Relaxed crystal structures

Hf2W3Zn (R-3m), relaxed in r2SCAN:
{"group": "R-3m", "cell": {"a": 5.258, "c": 13.232}, "sites": [["Hf", "6c", 0, 0, 0.3762], ["Zn", "3a", 0, 0, 0], ["W", "9d", 0.5, 0, 0.5]]}

Hf3Tc4Zn (Im-3m), relaxed in r2SCAN:
{"group": "Im-3m", "cell": {"a": 6.397}, "sites": [["Zn", "2a", 0, 0, 0], ["Hf", "6b", 0, 0.5, 0.5], ["Tc", "8c", 0.25, 0.25, 0.25]]}

Hf3Tc4Zn (P4/mmm), relaxed in r2SCAN:
{"group": "P4/mmm", "cell": {"a": 3.292, "c": 12.21}, "sites": [["Zn", "1a", 0, 0, 0], ["Tc", "2h", 0.5, 0.5, 0.0982], ["Hf", "2g", 0, 0, 0.2389], ["Tc", "2h", 0.5, 0.5, 0.3672], ["Hf", "1b", 0, 0, 0.5]]}

Hf2W3Mo2Zn (P4/mmm), relaxed in r2SCAN:
{"group": "P4/mmm", "cell": {"a": 3.202, "c": 13.206}, "sites": [["Zn", "1a", 0, 0, 0], ["Hf", "2h", 0.5, 0.5, 0.1321], ["Mo", "2g", 0, 0, 0.2648], ["W", "2h", 0.5, 0.5, 0.3799], ["W", "1b", 0, 0, 0.5]]}

Hf2W3Tc2Zn (P4/mmm), relaxed in r2SCAN:
{"group": "P4/mmm", "cell": {"a": 3.178, "c": 13.034}, "sites": [["Zn", "1a", 0, 0, 0], ["Hf", "2h", 0.5, 0.5, 0.1326], ["Tc", "2g", 0, 0, 0.2627], ["W", "2h", 0.5, 0.5, 0.379], ["W", "1b", 0, 0, 0.5]]}

Hf3W3Tc3Zn (P4mm), relaxed in r2SCAN:
{"group": "P4mm", "cell": {"a": 3.198, "c": 16.249}, "sites": [["Zn", "1a", 0, 0, 0], ["Hf", "1b", 0.5, 0.5, 0.1074], ["Tc", "1a", 0, 0, 0.2038], ["Hf", "1b", 0.5, 0.5, 0.304], ["Tc", "1a", 0, 0, 0.4116], ["W", "1b", 0.5, 0.5, 0.5024], ["W", "1a", 0, 0, 0.6002], ["W", "1b", 0.5, 0.5, 0.6963], ["Tc", "1a", 0, 0, 0.7902], ["Hf", "1b", 0.5, 0.5, 0.893]]}

Hf4W7Tc3Zn2 (P4/mmm), relaxed in r2SCAN:
{"group": "P4/mmm", "cell": {"a": 3.194, "c": 26.036}, "sites": [["Tc", "1a", 0, 0, 0], ["Hf", "2h", 0.5, 0.5, 0.0611], ["Zn", "2g", 0, 0, 0.1283], ["Hf", "2h", 0.5, 0.5, 0.1949], ["Tc", "2g", 0, 0, 0.2608], ["W", "2h", 0.5, 0.5, 0.318], ["W", "2g", 0, 0, 0.3795], ["W", "2h", 0.5, 0.5, 0.4393], ["W", "1b", 0, 0, 0.5]]}

Hf2W2MoTc2Zn (P4/mmm), relaxed in r2SCAN:
{"group": "P4/mmm", "cell": {"a": 3.175, "c": 13.029}, "sites": [["Zn", "1a", 0, 0, 0], ["Hf", "2h", 0.5, 0.5, 0.1327], ["Tc", "2g", 0, 0, 0.2633], ["W", "2h", 0.5, 0.5, 0.3793], ["Mo", "1b", 0, 0, 0.5]]}

Hf2TaWTc3Zn (P4mm), relaxed in r2SCAN:
{"group": "P4mm", "cell": {"a": 3.181, "c": 13.015}, "sites": [["Zn", "1a", 0, 0, 0], ["Hf", "1b", 0.5, 0.5, 0.1324], ["Tc", "1a", 0, 0, 0.2603], ["Ta", "1b", 0.5, 0.5, 0.3776], ["Tc", "1a", 0, 0, 0.5028], ["W", "1b", 0.5, 0.5, 0.6206], ["Tc", "1a", 0, 0, 0.7358], ["Hf", "1b", 0.5, 0.5, 0.8669]]}

Hf3W2Tc4Zn (P4/mmm), relaxed in r2SCAN:
{"group": "P4/mmm", "cell": {"a": 3.175, "c": 16.272}, "sites": [["Zn", "1a", 0, 0, 0], ["Hf", "2h", 0.5, 0.5, 0.1065], ["Tc", "2g", 0, 0, 0.2099], ["W", "2h", 0.5, 0.5, 0.3033], ["Tc", "2g", 0, 0, 0.3965], ["Hf", "1d", 0.5, 0.5, 0.5]]}

Hf3W2Tc4Zn (P4mm), relaxed in r2SCAN:
{"group": "P4mm", "cell": {"a": 4.496, "c": 16.206}, "sites": [["Zn", "2c", 0.5, 0, 0], ["Hf", "1a", 0, 0, 0.1072], ["Hf", "1b", 0.5, 0.5, 0.1074], ["Tc", "2c", 0.5, 0, 0.2128], ["W", "1a", 0, 0, 0.3049], ["W", "1b", 0.5, 0.5, 0.3048], ["Tc", "2c", 0.5, 0, 0.4005], ["Hf", "1a", 0, 0, 0.4994], ["W", "1b", 0.5, 0.5, 0.502], ["Tc", "2c", 0.5, 0, 0.5953], ["W", "1a", 0, 0, 0.6967], ["Hf", "1b", 0.5, 0.5, 0.6963], ["Tc", "2c", 0.5, 0, 0.7916], ["Hf", "1a", 0, 0, 0.8929], ["Hf", "1b", 0.5, 0.5, 0.8936]]}

Hf3W2Tc4Zn (R3m), relaxed in r2SCAN:
{"group": "R3m", "cell": {"a": 5.271, "c": 63.221}, "sites": [["W", "3a", 0, 0, 0], ["W", "3a", 0, 0, 0.202], ["W", "3a", 0, 0, 0.3991], ["W", "3a", 0, 0, 0.6014], ["W", "3a", 0, 0, 0.7989], ["Hf", "3a", 0, 0, 0.0746], ["Hf", "3a", 0, 0, 0.1245], ["Hf", "3a", 0, 0, 0.2767], ["W", "3a", 0, 0, 0.3257], ["Hf", "3a", 0, 0, 0.4739], ["Hf", "3a", 0, 0, 0.527], ["Hf", "3a", 0, 0, 0.6745], ["Hf", "3a", 0, 0, 0.7245], ["Hf", "3a", 0, 0, 0.8765], ["Hf", "3a", 0, 0, 0.9265], ["Tc", "9b", 0.4994, 0.5006, 0.0996], ["Tc", "9b", 0.4995, 0.5005, 0.3011], ["Zn", "9b", 0.5, 0.5, 0.5005], ["Tc", "9b", 0.4997, 0.5003, 0.6994], ["Tc", "9b", 0.5002, 0.4998, 0.9013]]}
